Relaxed structures: Mg2CuInSe4

In Mg2CuInSe4, a fraction x of the Mg atoms was replaced by Cd. Every composition used one cell of 8 atoms with 2 of these sites, and the atoms and the lattice relaxed.

Mg2CuInSe4 (Cm), relaxed in SG4 (VASP):
{"group": "Cm", "cell": {"a": 15.188, "b": 4.159, "c": 7.175, "beta": 118.02}, "sites": [["Cu", "2a", 0.4984, 0.5, 0.9987], ["In", "2a", 0.4877, 0, 0.4578], ["Mg", "2a", 0.243, 0.5, 0.3854], ["Mg", "2a", 0.2456, 0, 0.9048], ["Se", "2a", 0.1787, 0, 0.1655], ["Se", "2a", 0.1833, 0.5, 0.6667], ["Se", "2a", 0.4368, 0, 0.0608], ["Se", "2a", 0.4369, 0.5, 0.6145]]}

Mg2CuInSe4 (Cm), relaxed in r2SCAN+rVV10 (our DFT code):
{"group": "Cm", "cell": {"a": 15.245, "b": 4.159, "c": 7.186, "beta": 118.04}, "sites": [["Cu", "2a", 0.499, 0.5, 0.9981], ["In", "2a", 0.4886, 0, 0.4594], ["Mg", "2a", 0.242, 0.5, 0.3851], ["Mg", "2a", 0.2459, 0, 0.9049], ["Se", "2a", 0.1799, 0, 0.1659], ["Se", "2a", 0.1832, 0.5, 0.667], ["Se", "2a", 0.4357, 0.5, 0.6104], ["Se", "2a", 0.4362, 0, 0.0634]]}

Mg2CuInSe4 (Cm), relaxed in HSE12s (our DFT code):
{"group": "Cm", "cell": {"a": 15.35, "b": 4.187, "c": 7.246, "beta": 118.06}, "sites": [["Cu", "2a", 0.4996, 0.5, 0.9987], ["In", "2a", 0.4895, 0, 0.5188], ["Mg", "2a", 0.242, 0.5, 0.0994], ["Mg", "2a", 0.2451, 0, 0.5852], ["Se", "2a", 0.1817, 0, 0.1957], ["Se", "2a", 0.1827, 0.5, 0.6997], ["Se", "2a", 0.4342, 0, 0.8003], ["Se", "2a", 0.4358, 0.5, 0.2689]]}

Mg2CuInSe4 (Cm), relaxed in HSE06 (our DFT code):
{"group": "Cm", "cell": {"a": 15.357, "b": 4.188, "c": 7.243, "beta": 118.09}, "sites": [["Cu", "2a", 0.4993, 0.5, 0.9984], ["In", "2a", 0.4894, 0, 0.5186], ["Mg", "2a", 0.2419, 0.5, 0.0997], ["Mg", "2a", 0.2454, 0, 0.5856], ["Se", "2a", 0.1809, 0, 0.1951], ["Se", "2a", 0.183, 0.5, 0.6999], ["Se", "2a", 0.4349, 0, 0.8027], ["Se", "2a", 0.4358, 0.5, 0.2668]]}

Mg2CuInSe4 (Cm), relaxed in optB88-vdW (SIESTA):
{"group": "Cm", "cell": {"a": 15.492, "b": 4.244, "c": 7.321, "beta": 118.17}, "sites": [["Cu", "2a", 0.4998, 0.5, 0.0025], ["In", "2a", 0.4881, 0, 0.4577], ["Mg", "2a", 0.2431, 0.5, 0.386], ["Mg", "2a", 0.2436, 0, 0.9019], ["Se", "2a", 0.1818, 0, 0.1687], ["Se", "2a", 0.1843, 0.5, 0.6667], ["Se", "2a", 0.4338, 0, 0.0594], ["Se", "2a", 0.436, 0.5, 0.6113]]}

MgCdCuInSe4 (Cm), relaxed in PBEsol (our DFT code):
{"group": "Cm", "cell": {"a": 15.409, "b": 4.172, "c": 7.186, "beta": 117.75}, "sites": [["Cd", "2a", 0.2514, 0.5, 0.4184], ["Cu", "2a", 0.0034, 0, 0.9974], ["In", "2a", 0.0094, 0.5, 0.4788], ["Mg", "2a", 0.2562, 0, 0.8984], ["Se", "2a", 0.0604, 0.5, 0.1826], ["Se", "2a", 0.0643, 0, 0.7371], ["Se", "2a", 0.318, 0, 0.2984], ["Se", "2a", 0.3263, 0.5, 0.822]]}

MgCdCuInSe4 (Cm), relaxed in SG4 (VASP):
{"group": "Cm", "cell": {"a": 15.399, "b": 4.176, "c": 7.185, "beta": 117.79}, "sites": [["Cd", "2a", 0.252, 0.5, 0.4193], ["Cu", "2a", 0.0032, 0, 0.9979], ["In", "2a", 0.01, 0.5, 0.4782], ["Mg", "2a", 0.2556, 0, 0.898], ["Se", "2a", 0.0606, 0.5, 0.1818], ["Se", "2a", 0.0639, 0, 0.7364], ["Se", "2a", 0.3184, 0, 0.2981], ["Se", "2a", 0.3258, 0.5, 0.8235]]}

MgCdCuInSe4 (Cm), relaxed in r2SCAN+rVV10 (our DFT code):
{"group": "Cm", "cell": {"a": 15.419, "b": 4.179, "c": 7.201, "beta": 117.68}, "sites": [["Cd", "2a", 0.2515, 0.5, 0.4184], ["Cu", "2a", 0.0024, 0, 0.9966], ["In", "2a", 0.01, 0.5, 0.4788], ["Mg", "2a", 0.2566, 0, 0.9004], ["Se", "2a", 0.0605, 0.5, 0.1841], ["Se", "2a", 0.065, 0, 0.7349], ["Se", "2a", 0.3192, 0, 0.2987], ["Se", "2a", 0.3243, 0.5, 0.8215]]}

MgCdCuInSe4 (Cm), relaxed in HSE12s (our DFT code):
{"group": "Cm", "cell": {"a": 15.537, "b": 4.212, "c": 7.282, "beta": 117.87}, "sites": [["Cd", "2a", 0.2466, 0, 0.582], ["Cu", "2a", 0.4989, 0.5, 0.0003], ["In", "2a", 0.4901, 0, 0.5209], ["Mg", "2a", 0.2434, 0.5, 0.1005], ["Se", "2a", 0.1787, 0, 0.1826], ["Se", "2a", 0.18, 0.5, 0.7024], ["Se", "2a", 0.4352, 0.5, 0.2722], ["Se", "2a", 0.4376, 0, 0.8059]]}

MgCdCuInSe4 (Cm), relaxed in HSE06 (our DFT code):
{"group": "Cm", "cell": {"a": 15.539, "b": 4.213, "c": 7.275, "beta": 117.84}, "sites": [["Cd", "2a", 0.2471, 0, 0.582], ["Cu", "2a", 0.4984, 0.5, 0.0002], ["In", "2a", 0.4902, 0, 0.521], ["Mg", "2a", 0.2433, 0.5, 0.1008], ["Se", "2a", 0.1777, 0, 0.1817], ["Se", "2a", 0.1804, 0.5, 0.7026], ["Se", "2a", 0.4352, 0.5, 0.2702], ["Se", "2a", 0.4381, 0, 0.8083]]}

MgCdCuInSe4 (Cm), relaxed in optB88-vdW (SIESTA):
{"group": "Cm", "cell": {"a": 15.671, "b": 4.272, "c": 7.33, "beta": 117.71}, "sites": [["Cd", "2a", 0.2457, 0, 0.5777], ["Cu", "2a", 0.4978, 0.5, 0.0016], ["In", "2a", 0.49, 0, 0.524], ["Mg", "2a", 0.2451, 0.5, 0.1011], ["Se", "2a", 0.1771, 0, 0.1759], ["Se", "2a", 0.1821, 0.5, 0.7032], ["Se", "2a", 0.4356, 0.5, 0.267], ["Se", "2a", 0.4371, 0, 0.8164]]}

Cd2CuInSe4 (Cm), relaxed in SG4 (VASP):
{"group": "Cm", "cell": {"a": 15.539, "b": 4.193, "c": 7.235, "beta": 117.71}, "sites": [["Cd", "2a", 0.2473, 0.5, 0.3831], ["Cd", "2a", 0.2483, 0, 0.9158], ["Cu", "2a", 0.4923, 0.5, 0.9904], ["In", "2a", 0.4935, 0, 0.4635], ["Se", "2a", 0.1677, 0, 0.1575], ["Se", "2a", 0.1831, 0.5, 0.6653], ["Se", "2a", 0.4385, 0, 0.0655], ["Se", "2a", 0.4399, 0.5, 0.613]]}

Cd2CuInSe4 (Cm), relaxed in r2SCAN+rVV10 (our DFT code):
{"group": "Cm", "cell": {"a": 15.593, "b": 4.196, "c": 7.245, "beta": 117.67}, "sites": [["Cd", "2a", 0.2467, 0.5, 0.3835], ["Cd", "2a", 0.2489, 0, 0.9157], ["Cu", "2a", 0.4929, 0.5, 0.9909], ["In", "2a", 0.4936, 0, 0.4642], ["Se", "2a", 0.1685, 0, 0.1573], ["Se", "2a", 0.1821, 0.5, 0.6648], ["Se", "2a", 0.4384, 0, 0.0676], ["Se", "2a", 0.4393, 0.5, 0.6103]]}

Cd2CuInSe4 (Cm), relaxed in HSE12s (our DFT code):
{"group": "Cm", "cell": {"a": 15.672, "b": 4.239, "c": 7.337, "beta": 117.76}, "sites": [["Cd", "2a", 0.2456, 0.5, 0.1074], ["Cd", "2a", 0.2474, 0, 0.5824], ["Cu", "2a", 0.4946, 0.5, 0.993], ["In", "2a", 0.493, 0, 0.5231], ["Se", "2a", 0.1724, 0, 0.1846], ["Se", "2a", 0.1809, 0.5, 0.6988], ["Se", "2a", 0.4369, 0, 0.8006], ["Se", "2a", 0.4396, 0.5, 0.2769]]}

Cd2CuInSe4 (Cm), relaxed in HSE06 (our DFT code):
{"group": "Cm", "cell": {"a": 15.677, "b": 4.24, "c": 7.326, "beta": 117.75}, "sites": [["Cd", "2a", 0.2457, 0.5, 0.1081], ["Cd", "2a", 0.2479, 0, 0.5824], ["Cu", "2a", 0.4941, 0.5, 0.993], ["In", "2a", 0.4932, 0, 0.5231], ["Se", "2a", 0.1714, 0, 0.1834], ["Se", "2a", 0.1813, 0.5, 0.699], ["Se", "2a", 0.4375, 0, 0.8031], ["Se", "2a", 0.4396, 0.5, 0.2747]]}

Cd2CuInSe4 (Cm), relaxed in rev-vdW-DF2 (CP2K):
{"group": "Cm", "cell": {"a": 15.848, "b": 4.267, "c": 7.37, "beta": 117.67}, "sites": [["Cd", "2a", 0.2474, 0, 0.5801], ["Cd", "2a", 0.2482, 0.5, 0.1137], ["Cu", "2a", 0.4921, 0.5, 0.991], ["In", "2a", 0.4941, 0, 0.524], ["Se", "2a", 0.168, 0, 0.1784], ["Se", "2a", 0.183, 0.5, 0.7024], ["Se", "2a", 0.4373, 0, 0.8086], ["Se", "2a", 0.4405, 0.5, 0.2687]]}
